Relaxed structures from a DFT study of a free-standing (100) film of 6 cation layers cut from monoclinic (P21/c) HfO2; with 1 NH3 taken up on each face per 27 Å² cell

They can include metastable forms, forms that only their symmetry keeps from distorting, and reference structures, such as a clean host or a free molecule. Many lattices were held, and may come from another functional. Learned potentials proposed many of the starting structures, and made any amorphous part.

A film (6 H, 12 Hf, 2 N and 24 O atoms), relaxed in r2SCAN+rVV10:
44
Lattice="5.1829 0 0 0 5.2489 0 0 0 31.3" pbc="T T F"
H 4.528 3.709 7.006
H 4.256 2.108 7.083
N 4.16 2.974 7.604
H 3.157 3.174 7.794
O 1.107 1.261 8.464
O 1.714 3.893 8.503
Hf 0.348 2.825 9.452
Hf 2.262 0.207 9.645
O 3.837 1.494 10.303
O 3.938 4.129 10.333
O 1.313 1.611 10.985
O 1.232 4.233 10.976
Hf 2.83 2.903 11.747
Hf 4.923 0.278 11.757
O 4.346 2.053 12.77
O 3.38 4.686 12.764
O 0.783 0.211 13.529
O 1.771 2.84 13.518
Hf 0.212 2.003 14.534
Hf 2.349 4.625 14.536
O 3.823 0.675 15.378
O 3.919 3.298 15.375
O 1.327 0.785 15.924
O 1.231 3.408 15.922
Hf 2.804 2.08 16.766
Hf 4.94 4.707 16.763
O 4.363 1.243 17.781
O 3.375 3.872 17.771
O 1.753 2.031 18.528
O 0.788 4.646 18.536
Hf 2.332 3.804 19.543
Hf 0.238 1.18 19.552
O 3.904 2.471 20.314
O 3.823 5.098 20.324
O 1.245 2.588 20.997
O 1.346 5.202 20.967
Hf 4.853 3.876 21.654
Hf 2.939 1.257 21.848
O 4.304 0.189 22.798
O 3.697 2.821 22.835
H 0.564 0.909 23.504
N 1.567 1.11 23.695
H 1.663 1.977 24.215
H 1.935 0.375 24.294
